Relaxed structures: Fm-3m SrCl2(111) on P63/mmc WS2(0001)

3 cells of SrCl2(111) on 7 of WS2(0001), with [1-21] along [5-4-10]; the film is strained by −1.7% and −1.7% in the plane and +2.4% along its normal. The learned potential PET-MAD placed the film on the substrate, for up to three pairs of terminations. DFT then relaxed up to 6 Å on each side of the interface, with the rest of the substrate held and the rest of the film rigid, and the same atoms of each slab alone.

The interface (30 Cl, 56 S, 15 Sr and 28 W atoms), relaxed in r2SCAN+rVV10:
129
Lattice="-1.5837 8.2292 0 -6.3348 -5.4861 0 0 0 57.6" pbc="T T F"
S -6.334 -1.83 7.065
S -3.166 -1.83 7.065
S -4.75 0.913 7.065
S -1.583 0.913 7.065
S -6.334 3.656 7.065
S -3.166 3.656 7.065
S -1.583 6.4 7.065
W -6.335 -3.659 8.626
W -4.752 -0.916 8.626
W -1.584 -0.916 8.626
W -6.335 1.827 8.626
W -3.168 1.827 8.626
W -4.752 4.57 8.626
W -1.584 4.57 8.626
S -6.335 -1.829 10.189
S -3.167 -1.829 10.189
S -4.751 0.914 10.189
S -1.584 0.914 10.189
S -6.335 3.657 10.189
S -3.167 3.657 10.189
S -1.584 6.4 10.189
S -6.335 -3.657 13.241
S -4.751 -0.914 13.241
S -1.584 -0.914 13.241
S -6.335 1.829 13.241
S -3.167 1.829 13.241
S -4.751 4.572 13.241
S -1.584 4.572 13.241
W -6.335 -1.829 14.803
W -3.167 -1.829 14.803
W -4.751 0.914 14.803
W -1.584 0.914 14.803
W -6.335 3.657 14.803
W -3.167 3.657 14.803
W -1.584 6.401 14.803
S -6.335 -3.657 16.365
S -4.751 -0.914 16.365
S -1.584 -0.914 16.365
S -6.335 1.829 16.365
S -3.167 1.829 16.365
S -4.751 4.572 16.365
S -1.584 4.572 16.365
S -6.335 -1.829 19.451
S -3.167 -1.829 19.451
S -4.751 0.914 19.451
S -1.584 0.914 19.451
S -6.335 3.657 19.451
S -3.167 3.657 19.451
S -1.584 6.401 19.451
W -6.335 -3.657 21.013
W -4.751 -0.914 21.013
W -1.584 -0.914 21.013
W -6.335 1.829 21.013
W -3.167 1.829 21.013
W -4.751 4.572 21.013
W -1.584 4.572 21.013
S -6.335 -1.829 22.575
S -3.167 -1.829 22.575
S -4.751 0.914 22.575
S -1.584 0.914 22.575
S -6.335 3.657 22.575
S -3.167 3.657 22.575
S -1.584 6.401 22.575
S -6.327 -3.65 25.636
S -4.756 -0.914 25.626
S -1.577 -0.917 25.627
S -6.34 1.834 25.636
S -3.162 1.838 25.628
S -4.747 4.567 25.636
S -1.582 4.574 25.647
W -6.331 -1.826 27.206
W -3.167 -1.827 27.185
W -4.748 0.918 27.185
W -1.58 0.914 27.186
W -6.332 3.659 27.202
W -3.165 3.658 27.207
W -1.582 6.403 27.206
S -4.739 -0.901 28.745
S -1.595 -0.91 28.747
S -3.161 1.817 28.747
S -6.337 -3.66 28.765
S -6.325 1.83 28.764
S -4.751 4.581 28.765
S -1.581 4.574 28.777
Cl -5.256 -1.81 31.93
Cl -3.676 2.809 31.924
Cl -2.052 7.364 31.922
Sr -3.133 0.045 33.028
Sr -6.3 3.701 33.036
Sr -1.55 4.616 33.019
Cl -5.764 0.952 34.053
Cl -1.032 1.868 34.055
Cl -4.187 5.543 34.054
Cl -3.135 0.043 36.04
Cl -6.301 3.7 36.036
Cl -1.55 4.615 36.037
Sr -5.774 0.957 37.089
Sr -1.023 1.872 37.089
Sr -4.19 5.529 37.089
Cl -5.246 -1.786 38.14
Cl -3.662 2.786 38.14
Cl -2.078 7.358 38.14
Cl -5.774 0.957 40.153
Cl -1.022 1.871 40.153
Cl -4.19 5.529 40.153
Sr -5.246 -1.786 41.205
Sr -3.662 2.786 41.205
Sr -2.079 7.358 41.205
Cl -3.134 0.043 42.256
Cl -6.301 3.701 42.256
Cl -1.55 4.615 42.256
Cl -5.246 -1.786 44.269
Cl -3.662 2.786 44.269
Cl -2.078 7.357 44.269
Sr -3.134 0.043 45.32
Sr -6.302 3.7 45.32
Sr -1.551 4.615 45.32
Cl -5.772 0.959 46.367
Cl -1.021 1.874 46.367
Cl -4.188 5.531 46.367
Cl -3.14 0.035 48.363
Cl -6.308 3.693 48.363
Cl -1.557 4.607 48.363
Sr -5.776 0.952 49.411
Sr -1.025 1.866 49.411
Sr -4.193 5.524 49.411
Cl -5.252 -1.794 50.568
Cl -3.669 2.778 50.568
Cl -2.085 7.35 50.568

The strained slab of Fm-3m SrCl2(111) alone (30 Cl and 15 Sr atoms), relaxed in r2SCAN+rVV10:
45
Lattice="-1.5837 8.2292 0 -6.3348 -5.4861 0 0 0 32" pbc="T T F"
Cl -5.246 -1.791 6.641
Cl -3.661 2.788 6.642
Cl -2.079 7.356 6.641
Sr -3.136 0.038 7.796
Sr -6.305 3.697 7.791
Sr -1.554 4.61 7.792
Cl -5.775 0.955 8.841
Cl -1.023 1.869 8.843
Cl -4.191 5.527 8.843
Cl -3.135 0.044 10.834
Cl -6.301 3.699 10.833
Cl -1.551 4.615 10.834
Sr -5.774 0.957 11.88
Sr -1.023 1.872 11.88
Sr -4.19 5.529 11.88
Cl -5.246 -1.785 12.932
Cl -3.662 2.786 12.932
Cl -2.078 7.358 12.932
Cl -5.774 0.957 14.944
Cl -1.022 1.871 14.944
Cl -4.19 5.529 14.944
Sr -5.246 -1.786 15.996
Sr -3.662 2.786 15.996
Sr -2.079 7.358 15.996
Cl -3.134 0.043 17.048
Cl -6.302 3.701 17.048
Cl -1.55 4.615 17.048
Cl -5.246 -1.786 19.06
Cl -3.662 2.786 19.06
Cl -2.078 7.357 19.06
Sr -3.134 0.043 20.112
Sr -6.302 3.7 20.112
Sr -1.551 4.615 20.112
Cl -5.772 0.959 21.158
Cl -1.021 1.874 21.158
Cl -4.188 5.531 21.158
Cl -3.14 0.035 23.154
Cl -6.308 3.693 23.154
Cl -1.557 4.607 23.154
Sr -5.776 0.952 24.203
Sr -1.025 1.866 24.203
Sr -4.193 5.524 24.203
Cl -5.252 -1.794 25.359
Cl -3.669 2.778 25.359
Cl -2.085 7.35 25.359
